Relaxed crystal structures

Nb8FeRh23 (P4/mmm), relaxed in r2SCAN:
{"group": "P4/mmm", "cell": {"a": 7.745, "c": 7.692}, "sites": [["Nb", "4j", 0.2516, 0.2516, 0], ["Nb", "4k", 0.2501, 0.2501, 0.5], ["Fe", "1a", 0, 0, 0], ["Rh", "1b", 0, 0, 0.5], ["Rh", "1c", 0.5, 0.5, 0], ["Rh", "1d", 0.5, 0.5, 0.5], ["Rh", "2e", 0, 0.5, 0.5], ["Rh", "2f", 0, 0.5, 0], ["Rh", "8s", 0.2489, 0, 0.2466], ["Rh", "8t", 0.2498, 0.5, 0.2508]]}

Nb8FeRh23 (P4/mmm), relaxed in PBEsol:
{"group": "P4/mmm", "cell": {"a": 7.691, "c": 7.656}, "sites": [["Nb", "4j", 0.2497, 0.2497, 0], ["Nb", "4k", 0.2501, 0.2501, 0.5], ["Fe", "1a", 0, 0, 0], ["Rh", "1b", 0, 0, 0.5], ["Rh", "1c", 0.5, 0.5, 0], ["Rh", "1d", 0.5, 0.5, 0.5], ["Rh", "2e", 0, 0.5, 0.5], ["Rh", "2f", 0, 0.5, 0], ["Rh", "8s", 0.2484, 0, 0.2462], ["Rh", "8t", 0.2498, 0.5, 0.2505]]}

Nb8Rh23Al (P4/mmm), relaxed in r2SCAN:
{"group": "P4/mmm", "cell": {"a": 7.777, "c": 7.663}, "sites": [["Nb", "4j", 0.2511, 0.2511, 0], ["Nb", "4k", 0.2426, 0.2426, 0.5], ["Rh", "1a", 0, 0, 0], ["Rh", "1b", 0, 0, 0.5], ["Rh", "1c", 0.5, 0.5, 0], ["Rh", "2e", 0, 0.5, 0.5], ["Rh", "2f", 0, 0.5, 0], ["Rh", "8s", 0.2505, 0, 0.2487], ["Rh", "8t", 0.2505, 0.5, 0.2545], ["Al", "1d", 0.5, 0.5, 0.5]]}

Nb8CrRh23 (P4/mmm), relaxed in r2SCAN:
{"group": "P4/mmm", "cell": {"a": 7.757, "c": 7.696}, "sites": [["Nb", "4j", 0.2547, 0.2547, 0], ["Nb", "4k", 0.2491, 0.2491, 0.5], ["Cr", "1a", 0, 0, 0], ["Rh", "1b", 0, 0, 0.5], ["Rh", "1c", 0.5, 0.5, 0], ["Rh", "1d", 0.5, 0.5, 0.5], ["Rh", "2e", 0, 0.5, 0.5], ["Rh", "2f", 0, 0.5, 0], ["Rh", "8s", 0.2494, 0, 0.2461], ["Rh", "8t", 0.2496, 0.5, 0.2511]]}

LiNb8Rh23 (P4/mmm), relaxed in r2SCAN:
{"group": "P4/mmm", "cell": {"a": 7.753, "c": 7.676}, "sites": [["Li", "1a", 0, 0, 0], ["Nb", "4j", 0.2525, 0.2525, 0], ["Nb", "4k", 0.2496, 0.2496, 0.5], ["Rh", "1b", 0, 0, 0.5], ["Rh", "1c", 0.5, 0.5, 0], ["Rh", "1d", 0.5, 0.5, 0.5], ["Rh", "2e", 0, 0.5, 0.5], ["Rh", "2f", 0, 0.5, 0], ["Rh", "8s", 0.2493, 0, 0.2478], ["Rh", "8t", 0.25, 0.5, 0.2507]]}

Nb8Rh23Ir (P4/mmm), relaxed in r2SCAN:
{"group": "P4/mmm", "cell": {"a": 7.733, "c": 7.741}, "sites": [["Nb", "4j", 0.25, 0.25, 0], ["Nb", "4k", 0.2498, 0.2498, 0.5], ["Rh", "1a", 0, 0, 0], ["Rh", "1b", 0, 0, 0.5], ["Rh", "1c", 0.5, 0.5, 0], ["Rh", "2e", 0, 0.5, 0.5], ["Rh", "2f", 0, 0.5, 0], ["Rh", "8s", 0.2502, 0, 0.2499], ["Rh", "8t", 0.2499, 0.5, 0.2501], ["Ir", "1d", 0.5, 0.5, 0.5]]}

Nb8Rh23Zn (P4/mmm), relaxed in r2SCAN:
{"group": "P4/mmm", "cell": {"a": 7.764, "c": 7.675}, "sites": [["Nb", "4j", 0.2505, 0.2505, 0], ["Nb", "4k", 0.2453, 0.2453, 0.5], ["Rh", "1a", 0, 0, 0], ["Rh", "1b", 0, 0, 0.5], ["Rh", "1c", 0.5, 0.5, 0], ["Rh", "2e", 0, 0.5, 0.5], ["Rh", "2f", 0, 0.5, 0], ["Rh", "8s", 0.2501, 0, 0.2493], ["Rh", "8t", 0.2502, 0.5, 0.2521], ["Zn", "1d", 0.5, 0.5, 0.5]]}

Nb8Rh23Pt (P4/mmm), relaxed in r2SCAN:
{"group": "P4/mmm", "cell": {"a": 7.747, "c": 7.727}, "sites": [["Nb", "4j", 0.2502, 0.2502, 0], ["Nb", "4k", 0.2472, 0.2472, 0.5], ["Rh", "1a", 0, 0, 0], ["Rh", "1b", 0, 0, 0.5], ["Rh", "1c", 0.5, 0.5, 0], ["Rh", "2e", 0, 0.5, 0.5], ["Rh", "2f", 0, 0.5, 0], ["Rh", "8s", 0.2499, 0, 0.25], ["Rh", "8t", 0.2494, 0.5, 0.2492], ["Pt", "1d", 0.5, 0.5, 0.5]]}

Nb8Rh23Ag (P4/mmm), relaxed in r2SCAN:
{"group": "P4/mmm", "cell": {"a": 7.773, "c": 7.704}, "sites": [["Nb", "4j", 0.2507, 0.2507, 0], ["Nb", "4k", 0.2438, 0.2438, 0.5], ["Rh", "1a", 0, 0, 0], ["Rh", "1b", 0, 0, 0.5], ["Rh", "1c", 0.5, 0.5, 0], ["Rh", "2e", 0, 0.5, 0.5], ["Rh", "2f", 0, 0.5, 0], ["Rh", "8s", 0.2495, 0, 0.2497], ["Rh", "8t", 0.2483, 0.5, 0.248], ["Ag", "1d", 0.5, 0.5, 0.5]]}

Nb8Rh23Bi (P4/mmm), relaxed in r2SCAN:
{"group": "P4/mmm", "cell": {"a": 7.828, "c": 7.709}, "sites": [["Nb", "4j", 0.2513, 0.2513, 0], ["Nb", "4k", 0.2351, 0.2351, 0.5], ["Rh", "1a", 0, 0, 0], ["Rh", "1b", 0, 0, 0.5], ["Rh", "1c", 0.5, 0.5, 0], ["Rh", "2e", 0, 0.5, 0.5], ["Rh", "2f", 0, 0.5, 0], ["Rh", "8s", 0.2498, 0, 0.2492], ["Rh", "8t", 0.245, 0.5, 0.2465], ["Bi", "1d", 0.5, 0.5, 0.5]]}
